Relaxed structures from a DFT study of these cases:
- an antiparallel bilayer of HfS2 in AbC AcB stacking; under a vertical pressure of 4 GPa, sites lettered from the bottom, anions in capitals
- an antiparallel bilayer of HfS2 midway between AbC AcB and AbC BaC stacking; under a vertical pressure of 4 GPa, sites lettered from the bottom, anions in capitals
- an antiparallel bilayer of HfS2 in AbC CbA stacking; under a vertical pressure of 4 GPa, sites lettered from the bottom, anions in capitals
- an antiparallel bilayer of HfS2 sliding from AbC AcB to AbC BaC stacking; under a vertical pressure of 4 GPa, sites lettered from the bottom, anions in capitals
- an antiparallel bilayer of HfS2 with its upper layer shifted 1/6 of the cell's long diagonal from AbC CbA stacking; under a vertical pressure of 4 GPa, sites lettered from the bottom, anions in capitals
- an antiparallel bilayer of HfS2 with its upper layer shifted 5/12 of the cell's long diagonal from AbC CbA stacking; under a vertical pressure of 4 GPa, sites lettered from the bottom, anions in capitals

They can include metastable forms, forms that only their symmetry keeps from distorting, and reference structures, such as a clean host or a free molecule. Many lattices were held, and may come from another functional.

A free-standing sheet (2 Hf and 4 S atoms), relaxed in r2SCAN+rVV10 under a vertical pressure of 4 GPa:
6
Lattice="3.1411 -1.8135 0 3.1411 1.8135 0 0 0 23" pbc="T T F"
S 0 0 7.085
Hf 2.094 0 8.501
S 4.188 0 9.919
S 4.188 0 13.081
Hf 2.094 0 14.499
S 0 0 15.915

A free-standing sheet (2 Hf and 4 S atoms), relaxed in r2SCAN+rVV10 with the layers' lateral shift held under a vertical pressure of 4 GPa:
6
Lattice="3.1411 -1.8135 0 3.1411 1.8135 0 0 0 23" pbc="T T F"
S 0.003 0 7.183
Hf 2.1 0 8.599
S 4.179 0 10.018
S 5.246 0 12.982
Hf 3.133 0 14.401
S 1.045 0 15.817

A free-standing sheet (2 Hf and 4 S atoms), relaxed in r2SCAN+rVV10 under a vertical pressure of 4 GPa:
6
Lattice="3.1411 -1.8135 0 3.1411 1.8135 0 0 0 23" pbc="T T F"
S 0 0 7.301
Hf 2.094 0 8.717
S 4.188 0 10.138
S 0 0 12.862
Hf 4.188 0 14.283
S 2.094 0 15.698

A free-standing sheet (2 Hf and 4 S atoms), relaxed in r2SCAN+rVV10 with the layers' lateral shift held under a vertical pressure of 4 GPa:
6
Lattice="3.1411 -1.8135 0 3.1411 1.8135 0 0 0 23" pbc="T T F"
S 6.28 0 7.281
Hf 2.094 0 8.696
S 4.19 0 10.118
S 0.519 0 12.883
Hf 4.716 0 14.304
S 2.618 0 15.719

A free-standing sheet (2 Hf and 4 S atoms), relaxed in r2SCAN+rVV10 with the layers' lateral shift held under a vertical pressure of 4 GPa:
6
Lattice="3.1411 -1.8135 0 3.1411 1.8135 0 0 0 23" pbc="T T F"
S 6.281 0 7.264
Hf 2.096 0 8.68
S 4.187 0 10.101
S 1.046 0 12.899
Hf 5.238 0 14.32
S 3.14 0 15.736

A free-standing sheet (2 Hf and 4 S atoms), relaxed in rev-vdW-DF2 under a vertical pressure of 4 GPa:
6
Lattice="3.1325 -1.8085 0 3.1325 1.8085 0 0 0 24" pbc="T T F"
S 0 0 7.587
Hf 2.088 0 9.018
S 4.177 0 10.451
S 4.177 0 13.549
Hf 2.088 0 14.982
S 0 0 16.413

A free-standing sheet (2 Hf and 4 S atoms), relaxed in rev-vdW-DF2 with the layers' lateral shift held under a vertical pressure of 4 GPa:
6
Lattice="3.1325 -1.8085 0 3.1325 1.8085 0 0 0 24" pbc="T T F"
S 0.002 0 7.68
Hf 2.094 0 9.111
S 4.168 0 10.546
S 5.231 0 13.454
Hf 3.123 0 14.889
S 1.042 0 16.32

A free-standing sheet (2 Hf and 4 S atoms), relaxed in rev-vdW-DF2 under a vertical pressure of 4 GPa:
6
Lattice="3.1325 -1.8085 0 3.1325 1.8085 0 0 0 24" pbc="T T F"
S 0 0 7.799
Hf 2.088 0 9.229
S 4.177 0 10.667
S 0 0 13.333
Hf 4.177 0 14.771
S 2.088 0 16.201

A free-standing sheet (2 Hf and 4 S atoms), relaxed in rev-vdW-DF2 with the layers' lateral shift held under a vertical pressure of 4 GPa:
6
Lattice="3.1325 -1.8085 0 3.1325 1.8085 0 0 0 24" pbc="T T F"
S 6.263 0 7.779
Hf 2.089 0 9.209
S 4.178 0 10.647
S 0.517 0 13.353
Hf 4.704 0 14.791
S 2.61 0 16.221

A free-standing sheet (2 Hf and 4 S atoms), relaxed in rev-vdW-DF2 with the layers' lateral shift held under a vertical pressure of 4 GPa:
6
Lattice="3.1325 -1.8085 0 3.1325 1.8085 0 0 0 24" pbc="T T F"
S 6.264 0 7.763
Hf 2.092 0 9.193
S 4.175 0 10.631
S 1.042 0 13.369
Hf 5.224 0 14.807
S 3.131 0 16.237

A free-standing sheet (2 Hf and 4 S atoms), relaxed in optB86b-vdW under a vertical pressure of 4 GPa:
6
Lattice="3.1285 -1.8062 0 3.1285 1.8062 0 0 0 24" pbc="T T F"
S 0 0 7.582
Hf 2.086 0 9.015
S 4.171 0 10.45
S 4.171 0 13.55
Hf 2.086 0 14.985
S 0 0 16.418

A free-standing sheet (2 Hf and 4 S atoms), relaxed in optB86b-vdW with the layers' lateral shift held under a vertical pressure of 4 GPa:
6
Lattice="3.1285 -1.8062 0 3.1285 1.8062 0 0 0 24" pbc="T T F"
S 0.003 0 7.674
Hf 2.092 0 9.108
S 4.163 0 10.545
S 5.225 0 13.455
Hf 3.12 0 14.893
S 1.041 0 16.326

A free-standing sheet (2 Hf and 4 S atoms), relaxed in optB86b-vdW under a vertical pressure of 4 GPa:
6
Lattice="3.1285 -1.8062 0 3.1285 1.8062 0 0 0 24" pbc="T T F"
S 0 0 7.793
Hf 2.086 0 9.225
S 4.171 0 10.666
S 0 0 13.335
Hf 4.171 0 14.774
S 2.086 0 16.207

A free-standing sheet (2 Hf and 4 S atoms), relaxed in optB86b-vdW with the layers' lateral shift held under a vertical pressure of 4 GPa:
6
Lattice="3.1285 -1.8062 0 3.1285 1.8062 0 0 0 24" pbc="T T F"
S 6.255 0 7.773
Hf 2.086 0 9.206
S 4.173 0 10.646
S 0.516 0 13.354
Hf 4.698 0 14.794
S 2.607 0 16.226

A free-standing sheet (2 Hf and 4 S atoms), relaxed in optB86b-vdW with the layers' lateral shift held under a vertical pressure of 4 GPa:
6
Lattice="3.1285 -1.8062 0 3.1285 1.8062 0 0 0 24" pbc="T T F"
S 6.256 0 7.757
Hf 2.089 0 9.19
S 4.169 0 10.629
S 1.041 0 13.371
Hf 5.218 0 14.81
S 3.127 0 16.243

A free-standing sheet (2 Hf and 4 S atoms), relaxed in LDA under a vertical pressure of 4 GPa:
6
Lattice="3.0868 -1.7822 0 3.0868 1.7822 0 0 0 23" pbc="T T F"
S 0 0 7.155
Hf 2.058 0 8.577
S 4.116 0 10.001
S 4.116 0 12.999
Hf 2.058 0 14.423
S 0 0 15.845

A free-standing sheet (2 Hf and 4 S atoms), relaxed in LDA with the layers' lateral shift held under a vertical pressure of 4 GPa:
6
Lattice="3.0868 -1.7822 0 3.0868 1.7822 0 0 0 23" pbc="T T F"
S 0.002 0 7.247
Hf 2.063 0 8.668
S 4.109 0 10.096
S 5.154 0 12.904
Hf 3.078 0 14.332
S 1.028 0 15.753

A free-standing sheet (2 Hf and 4 S atoms), relaxed in LDA under a vertical pressure of 4 GPa:
6
Lattice="3.0868 -1.7822 0 3.0868 1.7822 0 0 0 23" pbc="T T F"
S 0 0 7.361
Hf 2.058 0 8.781
S 4.116 0 10.214
S 0 0 12.788
Hf 4.116 0 14.218
S 2.058 0 15.638

A free-standing sheet (2 Hf and 4 S atoms), relaxed in LDA with the layers' lateral shift held under a vertical pressure of 4 GPa:
6
Lattice="3.0868 -1.7822 0 3.0868 1.7822 0 0 0 23" pbc="T T F"
S 6.171 0 7.342
Hf 2.06 0 8.762
S 4.116 0 10.194
S 0.509 0 12.807
Hf 4.636 0 14.238
S 2.571 0 15.658

A free-standing sheet (2 Hf and 4 S atoms), relaxed in LDA with the layers' lateral shift held under a vertical pressure of 4 GPa:
6
Lattice="3.0868 -1.7822 0 3.0868 1.7822 0 0 0 23" pbc="T T F"
S 6.172 0 7.325
Hf 2.063 0 8.746
S 4.113 0 10.177
S 1.026 0 12.823
Hf 5.15 0 14.254
S 3.085 0 15.675

A free-standing sheet (2 Hf and 4 S atoms), relaxed in r2SCAN+rVV10 with the layers' lateral shift held under a vertical pressure of 4 GPa:
6
Lattice="3.1411 -1.8135 0 3.1411 1.8135 0 0 0 23" pbc="T T F"
S 3.14 1.811 7.228
Hf 2.096 -0.006 8.644
S 4.187 0.008 10.064
S 1.046 0.445 12.936
Hf 5.237 0.459 14.356
S 3.14 0.456 15.772
